Relaxed structures from a DFT study of W on Zr's site in HfZrO4 (P21)

They can include metastable forms and reference structures, such as a clean host or a free molecule. Learned potentials proposed many of the starting structures, and made any amorphous part.

A periodic cell (Hf16O64WZr15, charge -1, net moment 3 μB), relaxed in HSE06:
96
Lattice="-0.0046 0 10.5321 10.0993 0 5.2652 -0.0023 10.1551 5.266" pbc="T T T"
O 2.163 0.749 1.93
W 1.159 2.439 2.334
O 2.842 3.233 3.326
O 5.222 1.265 3.845
O 0.172 6.371 3.836
O 0.199 1.279 3.875
O 0.139 3.844 4.057
O 2.835 5.817 4.546
O 2.865 0.707 4.567
O 7.883 0.745 4.555
Hf 3.83 2.527 5.067
Hf 1.156 0.019 5.434
Hf 1.157 5.064 5.412
Hf 6.217 0.002 5.452
O 2.175 3.275 5.979
O 7.235 3.266 5.977
O 2.197 8.386 5.977
O 9.764 1.199 6.537
O 4.837 1.274 6.47
O 4.861 6.349 6.455
O 4.86 3.811 6.683
O 2.156 0.734 7.197
O 7.169 0.699 7.218
O 2.176 5.811 7.171
O 7.222 5.795 7.182
Zr 6.22 2.534 7.726
Zr 1.177 2.554 7.745
Zr 1.18 7.616 7.725
Zr 6.235 7.609 7.731
Zr 3.851 0.017 8.073
Zr 8.91 0.01 8.092
Zr 3.859 5.085 8.055
Zr 8.933 5.063 8.061
Zr 3.872 10.154 8.075
O 2.87 3.276 8.609
O 7.895 3.267 8.611
O 7.914 8.348 8.609
O 2.863 8.351 8.603
O 0.163 1.289 9.147
O 5.216 1.271 9.121
O 5.217 6.35 9.095
O 0.158 6.357 9.102
O 0.203 3.822 9.328
O 5.223 3.819 9.335
O 0.165 8.889 9.339
O 5.222 8.889 9.335
O 7.893 0.747 9.832
O 2.831 0.779 9.825
O 2.834 5.85 9.795
O 7.9 5.831 9.811
Hf 8.941 2.546 10.342
Hf 3.874 2.555 10.375
Hf 3.856 7.619 10.366
Hf 8.916 7.622 10.366
Hf 1.147 0.045 10.733
Hf 1.189 5.087 10.722
Hf 6.236 5.073 10.7
O 2.179 8.374 11.237
O 7.231 8.355 11.243
O 7.263 3.281 11.252
O 2.293 3.413 11.283
O 4.85 1.272 11.739
O 4.868 6.344 11.704
O 9.912 6.343 11.72
O 9.892 1.282 11.761
O 4.922 3.809 11.964
O 9.921 3.812 11.957
O 4.852 8.883 11.964
O 9.918 8.867 11.964
O 2.181 5.883 12.441
O 7.208 0.717 12.457
O 7.232 5.809 12.451
Zr 6.244 2.541 13.01
Zr 6.207 7.603 13.001
Zr 1.166 7.65 12.996
Zr 8.901 0.017 13.346
Zr 3.798 5.014 13.308
Zr 8.914 5.082 13.329
O 7.93 3.267 13.891
O 7.896 8.33 13.882
O 2.848 8.37 13.884
O 5.194 6.326 14.354
O 5.213 3.793 14.598
O 0.161 8.917 14.607
O 5.211 8.885 14.604
O 7.892 5.808 15.087
Hf 3.848 7.606 15.618
Hf 8.906 7.608 15.624
Hf 8.946 2.546 15.652
Hf 6.208 5.062 15.96
Hf 6.212 10.152 15.97
O 7.23 8.352 16.505
O 9.902 6.35 17.003
O 9.912 3.79 17.187
O 4.867 8.883 17.226
O 9.9 8.9 17.217

A periodic cell (Hf16O64WZr15, charge -2, net moment 2 μB), relaxed in HSE06:
96
Lattice="-0.0046 0 10.5321 10.0993 0 5.2652 -0.0023 10.1551 5.266" pbc="T T T"
W 1.319 2.298 2.035
O 2.085 0.347 2.094
O 2.866 3.172 3.28
O 0.198 1.353 3.804
O 5.249 1.274 3.872
O 0.178 6.434 3.857
O 0.001 3.982 4.232
O 2.903 0.699 4.605
O 7.891 0.774 4.559
O 2.849 5.765 4.552
Hf 3.823 2.539 5.062
Hf 1.159 0.066 5.402
Hf 6.228 0.021 5.458
Hf 1.15 5.109 5.458
O 2.166 8.263 5.932
O 2.167 3.282 5.972
O 7.244 3.294 5.988
O 9.772 1.241 6.513
O 4.839 1.288 6.48
O 4.852 6.344 6.461
O 4.856 3.821 6.707
O 2.148 0.732 7.21
O 7.181 0.722 7.213
O 2.153 5.792 7.227
O 7.21 5.798 7.2
Zr 6.204 2.554 7.747
Zr 6.24 7.6 7.74
Zr 1.196 7.674 7.715
Zr 1.168 2.572 7.752
Zr 3.865 0.014 8.058
Zr 8.925 0.048 8.086
Zr 3.848 5.087 8.091
Zr 8.947 5.079 8.097
Zr 3.901 10.116 8.108
O 2.857 3.236 8.643
O 7.876 3.281 8.615
O 2.919 8.264 8.611
O 7.91 8.386 8.606
O 0.148 1.338 9.118
O 5.235 1.274 9.136
O 5.211 6.347 9.105
O 0.164 6.415 9.128
O 0.177 8.938 9.318
O 5.237 8.885 9.348
O 5.193 3.81 9.364
O 0.2 3.875 9.376
O 2.917 0.667 9.835
O 7.904 0.729 9.832
O 2.836 5.847 9.829
O 7.871 5.888 9.817
Hf 8.935 2.564 10.348
Hf 3.793 2.506 10.41
Hf 3.851 7.613 10.385
Hf 8.926 7.664 10.364
Hf 6.201 0.005 10.705
Hf 6.23 5.068 10.701
Hf 1.149 5.176 10.749
Hf 1.196 0.07 10.756
O 2.161 8.404 11.218
O 7.228 8.37 11.244
O 7.267 3.29 11.259
O 2.375 3.619 11.334
O 9.905 1.315 11.736
O 4.865 6.331 11.709
O 4.82 1.255 11.773
O 9.891 6.376 11.752
O 9.895 8.897 11.938
O 4.94 3.798 11.985
O 9.928 3.838 12.038
O 4.857 8.883 11.959
O 7.205 0.739 12.448
O 7.228 5.809 12.462
O 2.16 5.96 12.472
Zr 6.242 2.555 13.029
Zr 6.213 7.602 13.005
Zr 1.148 7.717 13.008
Zr 8.905 0.05 13.343
Zr 3.753 4.988 13.277
Zr 8.921 5.123 13.352
O 7.919 3.3 13.909
O 7.907 8.338 13.877
O 2.868 8.359 13.866
O 5.184 6.323 14.345
O 5.202 3.804 14.616
O 5.234 8.878 14.592
O 0.161 8.97 14.577
O 7.887 5.844 15.106
Hf 3.858 7.584 15.597
Hf 8.904 7.661 15.622
Hf 8.955 2.586 15.659
Hf 6.205 5.071 15.97
O 7.221 8.362 16.509
O 9.864 6.406 17.034
O 9.974 3.833 17.241
O 4.866 8.871 17.217
O 9.885 8.951 17.188

A periodic cell (Hf16O64WZr15, charge -3, net moment 1 μB), relaxed in HSE06:
96
Lattice="-0.0046 0 10.5321 10.0993 0 5.2652 -0.0023 10.1551 5.266" pbc="T T T"
O 1.839 0.018 2.163
W 1.672 2.077 2.185
Zr 3.81 0.043 2.756
O 2.841 3.294 3.364
O 0.182 6.418 3.849
O 0.289 1.336 3.866
O 5.262 1.312 3.867
O 0.04 3.97 4.194
O 2.923 0.689 4.618
O 7.933 0.746 4.578
O 2.882 5.774 4.572
Hf 3.871 2.552 5.07
Hf 6.237 0.021 5.43
Hf 1.174 0.062 5.425
Hf 1.176 5.111 5.452
O 2.116 8.169 5.873
O 7.184 3.249 5.964
O 2.188 3.266 5.996
O 4.867 1.278 6.481
O 9.946 1.313 6.518
O 4.858 6.346 6.472
O 4.829 3.81 6.692
O 2.166 0.713 7.234
O 7.242 0.713 7.197
O 2.149 5.752 7.249
O 7.206 5.794 7.206
Zr 6.205 7.627 7.732
Zr 1.204 7.7 7.702
Zr 1.184 2.582 7.757
Zr 6.196 2.554 7.764
Zr 8.998 0.079 8.056
Zr 3.845 5.049 8.136
Zr 8.947 5.065 8.075
O 7.915 3.241 8.598
O 2.945 8.207 8.588
O 7.912 8.371 8.588
O 2.869 3.172 8.717
O 5.241 1.249 9.124
O 0.194 1.33 9.149
O 0.171 6.416 9.119
O 5.21 6.36 9.114
O 5.255 3.817 9.321
O 0.226 3.86 9.326
O 0.182 8.932 9.313
O 5.241 8.918 9.308
O 7.968 0.731 9.815
O 7.864 5.855 9.828
O 2.961 0.498 9.876
O 2.855 5.797 9.862
Hf 8.969 2.577 10.347
Hf 8.909 7.634 10.338
Hf 3.869 7.621 10.356
Hf 3.682 2.354 10.552
Hf 6.211 5.043 10.69
Hf 1.124 5.148 10.766
O 7.199 8.334 11.209
O 2.174 8.387 11.206
O 7.28 3.29 11.251
O 2.238 3.519 11.403
O 4.972 1.221 11.733
O 4.863 6.328 11.722
O 9.898 6.369 11.744
O 9.927 1.325 11.761
O 4.871 8.884 11.931
O 9.817 8.885 11.874
O 4.896 3.774 11.992
O 9.933 3.84 12.004
O 7.265 0.729 12.443
O 7.229 5.795 12.47
O 2.157 5.917 12.476
Zr 6.256 2.547 13.014
Zr 6.245 7.611 12.987
Zr 1.165 7.697 12.991
Zr 8.935 0.056 13.348
Zr 3.806 5.054 13.308
Zr 8.938 5.12 13.338
Zr 3.894 10.147 13.313
O 2.914 8.303 13.829
O 7.942 3.287 13.903
O 7.928 8.353 13.858
O 5.214 6.342 14.365
O 0.174 8.938 14.541
O 5.228 3.828 14.604
O 5.275 8.871 14.557
O 7.901 5.84 15.105
Hf 3.883 7.601 15.598
Hf 8.919 7.663 15.607
Hf 8.957 2.607 15.678
Hf 6.26 10.148 15.93
Hf 6.22 5.076 15.984
Hf 1.176 10.144 15.996
O 7.223 8.344 16.501
O 9.899 6.456 17.029
O 9.758 3.953 17.085
O 4.835 8.881 17.165
O 9.898 8.965 17.178

A periodic cell (Hf16O64WZr15, charge -4), relaxed in HSE06:
96
Lattice="-0.0046 0 10.5321 10.0993 0 5.2652 -0.0023 10.1551 5.266" pbc="T T T"
W 1.767 2.026 2.159
Zr 3.76 0.078 2.755
O 2.857 3.299 3.335
O 0.186 6.424 3.841
O 0.301 1.336 3.939
O 5.27 1.322 3.87
O 0.045 3.982 4.19
O 7.936 0.744 4.57
O 2.891 5.767 4.56
O 2.956 0.646 4.683
Hf 3.869 2.55 5.049
Hf 6.24 0.027 5.423
Hf 1.174 0.071 5.441
Hf 1.182 5.119 5.445
O 2.109 8.156 5.844
O 7.185 3.248 5.953
O 2.187 3.262 5.984
O 4.877 1.288 6.482
O 9.932 1.314 6.531
O 4.862 6.351 6.458
O 4.824 3.811 6.668
O 7.251 0.705 7.191
O 2.155 5.756 7.237
O 7.206 5.795 7.198
O 2.16 0.716 7.251
O 1.776 10.137 7.404
Zr 6.192 7.645 7.718
Zr 1.206 7.718 7.68
Zr 1.192 2.593 7.764
Zr 6.203 2.556 7.757
Zr 9.031 0.103 8.054
Zr 3.851 5.044 8.133
Zr 8.949 5.068 8.065
O 7.939 3.227 8.583
O 2.941 8.217 8.579
O 7.913 8.367 8.575
O 2.874 3.187 8.714
O 5.257 1.245 9.116
O 0.17 6.427 9.1
O 5.209 6.372 9.1
O 0.191 1.335 9.15
O 5.303 3.842 9.271
O 0.23 3.868 9.314
O 0.19 8.937 9.305
O 5.262 8.914 9.302
O 2.976 0.455 9.849
O 7.973 0.737 9.81
O 2.862 5.816 9.845
O 7.868 5.853 9.821
Hf 8.986 2.579 10.343
Hf 3.877 7.637 10.338
Hf 8.91 7.638 10.324
Hf 3.628 2.298 10.595
Hf 6.261 0.002 10.653
Hf 6.212 5.04 10.677
Hf 1.141 5.15 10.762
O 7.29 3.297 11.245
O 7.198 8.328 11.195
O 2.173 8.382 11.201
O 2.231 3.563 11.381
O 4.999 1.233 11.734
O 4.869 6.337 11.706
O 9.901 6.372 11.732
O 9.919 1.334 11.789
O 4.877 8.889 11.918
O 9.801 8.886 11.851
O 4.91 3.789 11.984
O 9.944 3.849 11.998
O 7.27 0.727 12.435
O 7.235 5.798 12.463
O 2.163 5.934 12.472
Zr 6.256 2.55 13.004
Zr 6.258 7.617 12.974
Zr 1.169 7.704 12.978
Zr 8.934 0.063 13.342
Zr 3.812 5.065 13.287
Zr 8.941 5.121 13.332
Zr 3.908 10.152 13.3
O 2.927 8.294 13.809
O 7.937 8.353 13.847
O 7.949 3.286 13.898
O 5.221 6.349 14.354
O 0.173 8.94 14.517
O 5.288 8.872 14.536
O 5.233 3.835 14.59
O 7.904 5.843 15.098
Hf 3.89 7.612 15.584
Hf 8.924 7.668 15.594
Hf 8.977 2.61 15.686
Hf 6.222 5.076 15.977
Hf 1.176 10.151 15.967
O 7.225 8.348 16.488
O 9.9 6.468 17.024
O 9.736 3.981 17.06
O 4.827 8.887 17.137
O 9.897 8.973 17.165

A periodic cell (Hf16O64WZr15, charge -2), relaxed in HSE06:
96
Lattice="-0.0046 0 10.5321 10.0993 0 5.2652 -0.0023 10.1551 5.266" pbc="T T T"
W 1.774 1.959 2.464
Zr 3.85 0.003 2.718
O 2.884 3.308 3.324
O 0.223 1.31 3.822
O 0.194 6.419 3.848
O 5.23 1.299 3.863
O 0.048 3.957 4.189
O 2.715 0.921 4.388
O 7.94 0.738 4.59
O 2.891 5.769 4.562
Hf 3.891 2.589 5.093
Hf 6.232 0.015 5.423
Hf 1.139 0.058 5.423
Hf 1.173 5.123 5.453
O 2.112 8.16 5.853
O 7.169 3.231 5.959
O 2.201 3.302 5.987
O 4.833 1.265 6.445
O 10.048 1.346 6.53
O 4.867 6.341 6.475
O 4.841 3.813 6.718
O 2.185 0.738 7.172
O 7.237 0.732 7.187
O 2.154 5.769 7.246
O 7.223 5.806 7.203
O 1.836 10.049 7.45
Zr 1.18 2.585 7.743
Zr 6.221 7.614 7.733
Zr 1.21 7.715 7.71
Zr 6.204 2.549 7.757
Zr 8.969 0.062 8.038
Zr 3.832 5.068 8.131
Zr 8.959 5.066 8.08
O 7.882 3.275 8.613
O 2.976 8.153 8.595
O 7.914 8.374 8.596
O 2.86 3.199 8.699
O 0.192 1.323 9.133
O 5.221 1.252 9.099
O 5.229 6.342 9.124
O 0.184 6.406 9.123
O 0.231 3.844 9.318
O 0.173 8.923 9.323
O 5.222 8.92 9.317
O 5.209 3.787 9.378
O 7.945 0.75 9.806
O 7.875 5.857 9.83
O 2.907 0.611 9.882
O 2.87 5.742 9.897
Hf 8.945 2.589 10.343
Hf 8.914 7.636 10.343
Hf 3.871 7.595 10.368
Hf 3.763 2.454 10.495
Hf 6.228 5.056 10.698
Hf 1.128 5.078 10.793
O 7.199 8.34 11.212
O 2.206 8.439 11.198
O 7.269 3.291 11.261
O 2.143 3.304 11.433
O 4.964 1.231 11.708
O 9.918 1.323 11.738
O 4.878 6.332 11.74
O 9.903 6.38 11.751
O 4.875 8.89 11.941
O 9.799 8.897 11.866
O 4.879 3.782 11.989
O 9.931 3.841 11.998
O 7.253 0.728 12.457
O 7.234 5.8 12.472
O 2.183 5.89 12.464
Zr 6.257 2.543 13.02
Zr 6.253 7.625 12.991
Zr 1.171 7.686 12.991
Zr 3.856 5.1 13.312
Zr 8.948 5.121 13.343
Zr 3.877 10.15 13.315
Zr 8.931 0.05 13.353
O 2.909 8.322 13.835
O 7.937 3.285 13.909
O 7.925 8.366 13.868
O 5.234 6.356 14.377
O 5.23 3.838 14.609
O 0.186 8.938 14.553
O 5.259 8.883 14.565
O 7.909 5.841 15.105
Hf 3.886 7.591 15.606
Hf 8.93 7.644 15.613
Hf 8.963 2.595 15.678
Hf 6.265 10.143 15.927
Hf 6.243 5.075 15.993
Hf 1.174 10.135 16.01
O 7.235 8.348 16.506
O 9.94 6.449 17.024
O 9.692 3.973 17.057
O 4.846 8.871 17.158
O 9.909 8.957 17.191

A periodic cell (Hf16O64WZr15, charge +2), relaxed in DD-RSH-CAM:
96
Lattice="-0.0046 0 10.5321 10.0993 0 5.2652 -0.0023 10.1551 5.266" pbc="T T T"
O 2.135 0.913 1.978
W 1.161 2.546 2.446
O 2.63 3.185 3.267
O 0.226 1.37 3.654
O 5.205 1.264 3.825
O 0.154 6.327 3.843
O 0.234 3.757 4.034
O 7.889 0.739 4.518
O 2.83 5.829 4.513
O 2.868 0.728 4.562
Hf 3.878 2.473 5.163
Hf 1.188 5.072 5.444
O 2.234 3.312 5.985
O 7.291 3.323 6
O 2.247 8.462 6.034
O 9.979 1.332 6.424
O 4.881 6.337 6.448
O 4.899 1.263 6.464
O 4.902 3.791 6.721
O 2.228 0.759 7.18
O 7.263 0.766 7.152
O 7.241 5.828 7.16
O 2.208 5.855 7.154
Zr 1.185 2.517 7.719
Zr 1.183 7.624 7.736
Zr 6.239 7.604 7.732
Zr 6.25 2.539 7.751
Zr 3.862 5.066 8.06
Zr 8.885 5.087 8.083
Zr 3.865 10.139 8.07
O 7.912 3.307 8.637
O 2.839 8.383 8.648
O 7.905 8.353 8.628
O 2.808 3.306 8.667
O 0.137 1.254 9.038
O 5.211 1.271 9.106
O 5.206 6.344 9.101
O 0.172 6.356 9.103
O 5.207 3.8 9.346
O 0.163 8.931 9.349
O 5.21 8.89 9.337
O 0.115 3.807 9.382
O 2.836 0.753 9.824
O 7.935 0.77 9.789
O 2.837 5.827 9.813
O 7.888 5.828 9.803
Hf 3.866 2.508 10.358
Hf 8.907 2.538 10.364
Hf 3.877 7.602 10.364
Hf 8.919 7.606 10.369
Hf 1.185 5.067 10.678
Hf 6.226 5.061 10.693
Hf 1.239 10.087 10.725
Hf 6.234 10.125 10.697
O 7.239 3.29 11.246
O 2.106 3.182 11.307
O 2.228 8.351 11.288
O 7.266 8.378 11.264
O 9.971 1.245 11.639
O 4.863 1.25 11.723
O 4.869 6.337 11.738
O 9.932 6.358 11.729
O 4.826 3.794 11.967
O 9.929 3.801 11.96
O 4.898 8.88 11.975
O 9.944 8.911 11.958
O 7.256 0.769 12.421
O 2.196 5.791 12.425
O 7.237 5.822 12.428
Zr 6.206 2.523 12.985
Zr 1.198 7.571 13.024
Zr 6.252 7.611 13.01
Zr 3.891 5.136 13.308
Zr 8.897 5.081 13.335
Zr 3.872 10.125 13.345
Zr 8.899 10.144 13.3
O 7.843 3.307 13.891
O 2.85 8.352 13.909
O 7.912 8.378 13.89
O 5.214 6.35 14.362
O 5.084 3.802 14.61
O 0.173 8.876 14.617
O 5.219 8.88 14.626
O 7.869 5.859 15.058
Hf 8.861 2.487 15.573
Hf 3.864 7.612 15.65
Hf 8.922 7.605 15.633
Hf 1.161 10.153 15.932
Hf 6.219 5.061 15.958
Hf 6.248 10.142 15.966
O 7.284 8.4 16.535
O 9.915 6.284 16.978
O 9.961 8.841 17.248
O 4.9 8.883 17.243
O 10.043 3.74 17.371
Zr 8.902 10.11 18.553

A periodic cell (Hf16O64WZr15, charge +1, net moment 1 μB), relaxed in DD-RSH-CAM:
96
Lattice="-0.0046 0 10.5321 10.0993 0 5.2652 -0.0023 10.1551 5.266" pbc="T T T"
O 2.135 0.874 1.97
W 1.194 2.545 2.434
O 2.722 3.266 3.352
O 0.242 1.294 3.753
O 5.211 1.26 3.82
O 0.156 6.329 3.826
O 0.234 3.756 4.024
O 7.896 0.753 4.54
O 2.831 5.848 4.524
O 2.869 0.729 4.559
Hf 3.858 2.499 5.119
Hf 1.192 5.058 5.427
O 2.23 3.308 6.014
O 7.288 3.32 5.999
O 2.242 8.45 6.027
O 4.886 6.343 6.447
O 4.892 1.269 6.455
O 9.956 1.31 6.475
O 4.899 3.801 6.713
O 2.212 0.755 7.181
O 7.257 0.758 7.168
O 2.208 5.843 7.157
O 7.25 5.828 7.161
Zr 1.189 2.524 7.73
Zr 6.242 2.534 7.739
Zr 1.185 7.61 7.734
Zr 6.24 7.605 7.736
Zr 3.862 5.066 8.062
Zr 8.904 5.068 8.062
Zr 3.865 10.141 8.071
O 7.918 3.29 8.626
O 2.842 8.376 8.637
O 7.905 8.36 8.627
O 2.824 3.299 8.669
O 0.152 1.259 9.079
O 5.21 1.269 9.101
O 0.166 6.343 9.092
O 5.209 6.342 9.093
O 5.215 3.799 9.344
O 0.162 8.897 9.35
O 5.21 8.886 9.343
O 0.139 3.804 9.36
O 2.835 0.757 9.832
O 7.926 0.763 9.799
O 2.843 5.825 9.812
O 7.894 5.821 9.8
Hf 3.872 2.517 10.364
Hf 8.932 2.528 10.35
Hf 3.872 7.6 10.368
Hf 8.913 7.598 10.365
Hf 1.182 5.066 10.687
Hf 6.233 5.057 10.695
Hf 1.206 10.121 10.705
Hf 6.233 10.133 10.702
O 7.257 3.282 11.246
O 2.157 3.233 11.321
O 2.219 8.365 11.271
O 7.26 8.371 11.257
O 4.869 1.252 11.721
O 9.951 1.256 11.685
O 4.878 6.337 11.724
O 9.941 6.349 11.715
O 4.861 3.794 11.965
O 9.935 3.802 11.952
O 4.893 8.882 11.978
O 9.945 8.899 11.967
O 7.252 0.751 12.433
O 2.2 5.821 12.425
O 7.246 5.82 12.428
Zr 6.227 2.521 12.989
Zr 1.195 7.592 13.011
Zr 6.244 7.604 13.005
Zr 3.864 5.088 13.317
Zr 8.904 5.071 13.327
Zr 3.864 10.138 13.337
Zr 8.916 10.151 13.322
O 7.873 3.294 13.892
O 2.845 8.367 13.905
O 7.905 8.37 13.89
O 5.205 6.34 14.357
O 5.143 3.798 14.609
O 0.168 8.877 14.622
O 5.217 8.88 14.623
O 7.875 5.847 15.058
Hf 8.89 2.507 15.605
Hf 3.865 7.61 15.639
Hf 8.916 7.601 15.628
Hf 1.161 10.149 15.947
Hf 6.221 5.063 15.96
Hf 6.244 10.141 15.967
O 7.272 8.387 16.529
O 9.923 6.307 16.972
O 4.897 8.884 17.245
O 9.95 8.862 17.247
O 10.027 3.772 17.3
Zr 8.908 10.127 18.576

A periodic cell (Hf16O64WZr15, net moment 2 μB), relaxed in DD-RSH-CAM:
96
Lattice="-0.0046 0 10.5321 10.0993 0 5.2652 -0.0023 10.1551 5.266" pbc="T T T"
O 2.2 0.848 1.908
W 1.164 2.509 2.428
O 2.807 3.26 3.37
O 0.204 1.281 3.829
O 5.215 1.255 3.819
O 0.156 6.345 3.821
O 0.184 3.799 4.041
O 7.896 0.756 4.548
O 2.827 5.846 4.532
O 2.866 0.718 4.555
Hf 3.841 2.509 5.086
Hf 1.18 5.054 5.415
O 2.21 3.299 6.009
O 7.259 3.301 5.99
O 2.231 8.423 6.01
O 4.88 6.345 6.444
O 4.881 1.266 6.452
O 9.931 1.278 6.488
O 4.886 3.807 6.709
O 7.247 0.746 7.176
O 2.196 0.754 7.178
O 2.198 5.834 7.159
O 7.245 5.821 7.165
Zr 1.183 2.534 7.736
Zr 6.23 2.53 7.733
Zr 1.184 7.607 7.734
Zr 6.239 7.603 7.734
Zr 8.922 0.001 8.067
Zr 3.856 5.067 8.061
Zr 8.918 5.06 8.051
Zr 3.857 10.15 8.061
O 2.836 3.292 8.647
O 7.897 3.287 8.626
O 2.846 8.369 8.622
O 7.903 8.363 8.622
O 0.158 1.269 9.105
O 5.21 1.264 9.097
O 0.153 6.349 9.085
O 5.206 6.34 9.085
O 0.155 3.81 9.343
O 5.206 3.8 9.349
O 5.212 8.88 9.345
O 0.158 8.889 9.351
O 2.835 0.759 9.813
O 7.909 0.758 9.806
O 2.83 5.838 9.8
O 7.89 5.828 9.797
Hf 8.934 2.531 10.349
Hf 3.855 2.523 10.38
Hf 3.863 7.6 10.365
Hf 8.911 7.601 10.361
Hf 1.186 5.055 10.71
Hf 6.233 5.058 10.695
Hf 1.183 10.147 10.699
Hf 6.228 10.138 10.703
O 2.213 3.317 11.295
O 7.263 3.288 11.253
O 2.208 8.378 11.26
O 7.255 8.368 11.253
O 4.886 1.26 11.714
O 9.928 1.266 11.723
O 4.881 6.337 11.707
O 9.937 6.347 11.708
O 4.89 3.798 11.97
O 9.932 3.808 11.955
O 4.887 8.879 11.976
O 9.941 8.887 11.971
O 7.246 0.741 12.439
O 7.247 5.821 12.431
O 2.204 5.852 12.427
Zr 6.234 2.524 12.996
Zr 1.188 7.608 13.001
Zr 6.233 7.596 13.002
Zr 3.832 5.039 13.322
Zr 8.907 5.07 13.326
Zr 3.86 10.149 13.329
O 7.892 3.286 13.895
O 2.841 8.374 13.899
O 7.897 8.364 13.888
O 5.193 6.33 14.35
O 5.184 3.794 14.613
O 0.163 8.888 14.62
O 5.213 8.877 14.615
O 7.875 5.837 15.061
Hf 8.908 2.528 15.63
Hf 3.862 7.605 15.628
Hf 8.91 7.598 15.625
Hf 6.218 5.061 15.962
Hf 6.235 10.139 15.965
Hf 1.171 10.153 15.967
O 7.261 8.375 16.522
O 9.923 6.327 16.977
O 9.95 3.776 17.235
O 4.892 8.883 17.241
O 9.938 8.878 17.24
Zr 8.908 10.144 18.594

A periodic cell (Hf16O64WZr15, charge -2, net moment 2 μB), relaxed in DD-RSH-CAM:
96
Lattice="-0.0046 0 10.5321 10.0993 0 5.2652 -0.0023 10.1551 5.266" pbc="T T T"
W 1.309 2.307 2.045
O 2.115 0.373 2.077
O 2.855 3.194 3.297
O 0.175 1.34 3.79
O 0.158 6.428 3.833
O 5.235 1.266 3.851
O 7.873 0.792 4.543
O 2.828 5.783 4.536
O 2.89 0.712 4.593
Hf 3.818 2.525 5.063
Hf 1.165 0.051 5.401
Hf 6.233 0.008 5.457
Hf 1.155 5.093 5.46
O 2.183 8.282 5.947
O 2.185 3.3 5.988
O 7.258 3.31 6.001
O 4.871 6.339 6.437
O 9.784 1.227 6.497
O 4.856 1.279 6.463
O 4.876 3.817 6.732
O 7.201 0.745 7.197
O 2.169 0.755 7.197
O 2.175 5.813 7.21
O 7.232 5.821 7.184
Zr 6.209 2.539 7.749
Zr 6.247 7.587 7.742
Zr 1.201 7.657 7.717
Zr 1.171 2.556 7.754
Zr 3.861 0.001 8.055
Zr 8.925 0.038 8.08
Zr 3.845 5.075 8.087
Zr 8.94 5.069 8.092
Zr 3.9 10.099 8.108
O 7.852 3.306 8.629
O 2.897 8.284 8.629
O 7.89 8.407 8.623
O 2.835 3.26 8.656
O 0.13 1.331 9.098
O 5.218 1.267 9.114
O 5.192 6.34 9.079
O 0.147 6.404 9.105
O 0.161 8.93 9.336
O 5.177 3.805 9.383
O 0.179 3.866 9.396
O 5.22 8.876 9.371
O 10.071 3.987 9.52
O 2.903 0.685 9.816
O 7.882 0.747 9.812
O 2.82 5.86 9.813
O 7.852 5.908 9.801
Hf 8.924 2.546 10.349
Hf 3.791 2.499 10.403
Hf 3.845 7.599 10.387
Hf 8.922 7.651 10.367
Hf 6.237 5.056 10.7
Hf 1.155 5.157 10.746
Hf 1.203 0.06 10.759
O 2.18 8.422 11.236
O 7.284 3.308 11.274
O 7.248 8.39 11.259
O 2.4 3.625 11.353
O 9.922 1.308 11.717
O 4.887 6.328 11.685
O 9.909 6.367 11.732
O 4.832 1.252 11.753
O 4.958 3.798 12.009
O 4.875 8.874 11.983
O 9.914 8.885 11.96
O 9.947 3.831 12.062
O 7.225 0.762 12.434
O 7.25 5.832 12.448
O 2.183 5.974 12.454
Zr 6.245 2.544 13.033
Zr 6.219 7.589 13.009
Zr 1.153 7.699 13.01
Zr 8.9 0.034 13.341
Zr 3.749 4.973 13.276
Zr 8.916 5.108 13.349
O 7.897 3.322 13.923
O 2.848 8.377 13.879
O 7.888 8.362 13.89
O 5.167 6.318 14.321
O 5.188 3.797 14.637
O 5.215 8.871 14.613
O 0.145 8.963 14.598
O 7.868 5.864 15.088
Hf 3.851 7.57 15.597
Hf 8.9 7.649 15.62
Hf 8.944 2.571 15.66
Hf 6.212 5.059 15.966
Hf 6.202 10.149 15.97
O 7.241 8.383 16.524
O 9.885 6.4 17.011
O 4.888 8.864 17.242
O 9.903 8.943 17.212
O 9.974 3.836 17.252
